Relaxed structures: Im-3m Na(110) on P63/mmc Ti2GaN(10-10)

10 cells of Na(110) on 3 of Ti2GaN(10-10), with [3-3-1] along [1-210]; the film is strained by −1.2% and −2.7% in the plane and +1.9% along its normal. The learned potential PET-MAD placed the film on the substrate, for up to three pairs of terminations. DFT then relaxed up to 6 Å on each side of the interface, with the rest of the substrate held and the rest of the film rigid, and the same atoms of each slab alone.

The interface (Ga30N30Na40Ti60), relaxed in r2SCAN+rVV10:
160
Lattice="-8.9791 0 0 -2.993 -13.2433 0 0 0 38.4" pbc="T T F"
Ga -8.972 -3.314 7.25
Ga -5.979 -3.314 7.25
Ga -2.986 -3.314 7.25
Ti -7.481 -5.436 8.097
Ti -4.488 -5.436 8.097
Ti -1.495 -5.436 8.097
Ti -7.477 -1.192 8.097
Ti -4.484 -1.192 8.097
Ti -1.491 -1.192 8.097
N -8.977 -13.23 8.712
N -5.984 -13.23 8.712
N -2.991 -13.23 8.712
N -8.977 -6.641 8.714
N -5.984 -6.641 8.714
N -2.991 -6.641 8.714
Ti -10.474 -12.14 9.629
Ti -7.481 -12.14 9.629
Ti -4.488 -12.14 9.629
Ti -10.473 -7.726 9.63
Ti -7.48 -7.726 9.63
Ti -4.487 -7.726 9.63
Ga -7.481 -3.31 9.736
Ga -4.488 -3.31 9.736
Ga -1.495 -3.31 9.736
Ga -8.972 -9.931 10.323
Ga -5.979 -9.931 10.323
Ga -2.986 -9.931 10.323
Ti -8.98 -5.48 10.537
Ti -5.987 -5.48 10.537
Ti -2.994 -5.48 10.537
Ti -8.978 -1.143 10.537
Ti -5.985 -1.143 10.537
Ti -2.992 -1.143 10.537
N -10.475 -13.209 11.377
N -7.481 -13.209 11.377
N -4.489 -13.209 11.377
N -10.476 -6.656 11.376
N -7.483 -6.656 11.376
N -4.489 -6.656 11.376
Ti -8.979 -12.076 12.24
Ti -5.986 -12.076 12.24
Ti -2.993 -12.076 12.24
Ti -8.979 -7.79 12.239
Ti -5.986 -7.79 12.239
Ti -2.993 -7.79 12.239
Ga -8.977 -3.311 12.202
Ga -5.984 -3.311 12.202
Ga -2.991 -3.311 12.202
Ga -10.476 -9.932 13.081
Ga -7.483 -9.932 13.081
Ga -4.489 -9.932 13.081
Ti -7.483 -5.463 13.081
Ti -4.489 -5.463 13.081
Ti -1.496 -5.463 13.081
Ti -7.483 -1.159 13.081
Ti -4.489 -1.159 13.081
Ti -1.496 -1.159 13.081
N -8.979 -6.622 13.945
N -5.986 -6.622 13.945
N -2.993 -6.622 13.945
N -5.986 0 13.945
N -2.993 0 13.945
N 0 0 13.945
Ti -10.476 -12.096 14.824
Ti -7.483 -12.094 14.821
Ti -4.49 -12.094 14.823
Ti -10.475 -7.77 14.82
Ti -7.482 -7.769 14.823
Ti -4.489 -7.771 14.822
Ga -7.482 -3.311 14.827
Ga -4.493 -3.31 14.822
Ga -1.493 -3.312 14.824
Ga -8.979 -9.932 15.683
Ga -5.987 -9.928 15.681
Ga -2.992 -9.936 15.68
Ti -8.976 -5.456 15.656
Ti -5.983 -5.457 15.658
Ti -2.994 -5.456 15.657
Ti -8.981 -1.164 15.658
Ti -5.989 -1.165 15.656
Ti -2.992 -1.165 15.657
N -7.477 -6.588 16.538
N -4.486 -6.595 16.539
N -1.495 -6.592 16.532
N -7.488 -0.032 16.538
N -4.491 -0.029 16.534
N -1.5 -0.025 16.54
Ti -8.984 -12.114 17.39
Ti -5.992 -12.097 17.378
Ti -2.997 -12.104 17.392
Ti -8.973 -7.75 17.39
Ti -5.982 -7.756 17.395
Ti -2.987 -7.768 17.377
Ga -8.989 -3.31 17.441
Ga -5.979 -3.308 17.432
Ga -2.99 -3.309 17.447
Ga -10.466 -9.934 18.153
Ga -7.49 -9.93 18.152
Ga -4.49 -9.932 18.175
Ti -1.498 -5.483 18.247
Ti -4.486 -1.139 18.25
Ti -7.467 -5.473 18.259
Ti -4.481 -5.496 18.268
Ti -7.499 -1.144 18.258
Ti -1.503 -1.121 18.268
N -2.988 -6.563 19.177
N -8.973 -6.497 19.206
N -5.964 -6.533 19.225
N -5.993 -0.123 19.207
N -2.996 -0.058 19.179
N -0.02 -0.083 19.222
Ti -7.503 -12.156 19.847
Ti -10.453 -7.709 19.848
Ti -10.474 -12.157 19.852
Ti -4.509 -12.104 19.872
Ti -4.468 -7.758 19.871
Ti -7.483 -7.704 19.85
Ga -8.975 -9.931 20.508
Ga -6.078 -9.933 20.517
Ga -2.902 -9.928 20.517
Na -2.988 -3.297 20.732
Na -8.963 -4.919 21.407
Na -6.021 -1.708 21.378
Na -5.638 -5.556 21.853
Na -0.337 -1.029 21.926
Na -6.611 -12.495 22.817
Na -2.407 -7.401 22.812
Na -10.162 -11.344 22.875
Na -4.493 -9.97 22.95
Na -7.777 -8.493 22.872
Na -5.945 -3.933 25.023
Na -9.121 -2.719 25.083
Na -2.697 -5.11 25.271
Na -3.379 -1.531 25.29
Na -8.455 -6.433 25.398
Na -6.599 -0.227 25.375
Na -3.941 -12.149 25.475
Na -5.098 -7.747 25.458
Na -7.323 -10.618 25.638
Na -10.698 -9.275 25.644
Na -6.952 -12.603 28.308
Na -10.244 -11.278 28.308
Na -4.557 -9.954 28.308
Na -7.849 -8.63 28.308
Na -2.163 -7.305 28.308
Na -5.455 -5.981 28.308
Na -8.747 -4.657 28.308
Na -3.061 -3.332 28.308
Na -6.353 -2.008 28.308
Na -0.666 -0.684 28.308
Na -4.101 -11.938 31.256
Na -7.394 -10.614 31.256
Na -10.686 -9.29 31.256
Na -4.999 -7.965 31.256
Na -8.291 -6.641 31.256
Na -2.605 -5.317 31.256
Na -5.897 -3.993 31.256
Na -9.189 -2.668 31.256
Na -3.503 -1.344 31.256
Na -6.795 -0.019 31.256

The strained slab of Im-3m Na(110) alone (Na40), relaxed in r2SCAN+rVV10:
40
Lattice="-8.9791 0 0 -2.993 -13.2433 0 0 0 22.4" pbc="T T F"
Na -6.958 -12.593 6.764
Na -10.25 -11.269 6.764
Na -4.563 -9.944 6.764
Na -7.856 -8.62 6.764
Na -2.169 -7.296 6.764
Na -5.461 -5.971 6.764
Na -8.753 -4.647 6.764
Na -3.067 -3.323 6.764
Na -6.359 -1.998 6.764
Na -0.672 -0.674 6.764
Na -4.122 -11.932 9.708
Na -7.414 -10.608 9.708
Na -10.706 -9.283 9.708
Na -5.02 -7.959 9.708
Na -8.312 -6.635 9.708
Na -2.625 -5.31 9.708
Na -5.918 -3.986 9.708
Na -9.21 -2.662 9.708
Na -3.523 -1.337 9.708
Na -6.815 -0.013 9.708
Na -6.96 -12.598 12.687
Na -10.252 -11.274 12.687
Na -4.566 -9.949 12.687
Na -7.858 -8.625 12.687
Na -2.171 -7.301 12.687
Na -5.464 -5.976 12.687
Na -8.756 -4.652 12.687
Na -3.069 -3.327 12.687
Na -6.362 -2.003 12.687
Na -0.675 -0.679 12.687
Na -4.11 -11.934 15.636
Na -7.402 -10.61 15.636
Na -10.695 -9.285 15.636
Na -5.008 -7.961 15.636
Na -8.3 -6.636 15.636
Na -2.613 -5.312 15.636
Na -5.906 -3.988 15.636
Na -9.198 -2.663 15.636
Na -3.511 -1.339 15.636
Na -6.804 -0.015 15.636
